Relaxed crystal structures

FeCl2 (C2/m), relaxed in r2SCAN+U:
{"group": "C2/m", "cell": {"a": 6.328, "b": 3.565, "c": 6.468, "beta": 109.66}, "sites": [["Fe", "2a", 0, 0, 0], ["Cl", "4i", 0.2568, 0, 0.7739]]}

Cs2FeCl6 (Fm-3m), relaxed in r2SCAN+U:
{"group": "Fm-3m", "cell": {"a": 10.247}, "sites": [["Cs", "8c", 0.25, 0.25, 0.25], ["Fe", "4a", 0, 0, 0], ["Cl", "24e", 0.2292, 0, 0]]}

CuFeCl4 (C2/c), relaxed in r2SCAN+U:
{"group": "C2/c", "cell": {"a": 9.614, "b": 10.796, "c": 6.847, "beta": 132.56}, "sites": [["Cu", "4a", 0, 0, 0], ["Fe", "4c", 0.25, 0.25, 0], ["Cl", "8f", 0.0022, 0.2524, 0.5072], ["Cl", "8f", 0.2248, 0.0109, 0.9726]]}

FePdCl4 (C2/c), relaxed in r2SCAN+U:
{"group": "C2/c", "cell": {"a": 10.155, "b": 10.361, "c": 7.222, "beta": 133.55}, "sites": [["Fe", "4a", 0, 0, 0], ["Pd", "4c", 0.25, 0.25, 0], ["Cl", "8f", 0.0073, 0.2418, 0.5172], ["Cl", "8f", 0.2341, 0.005, 0.9844]]}
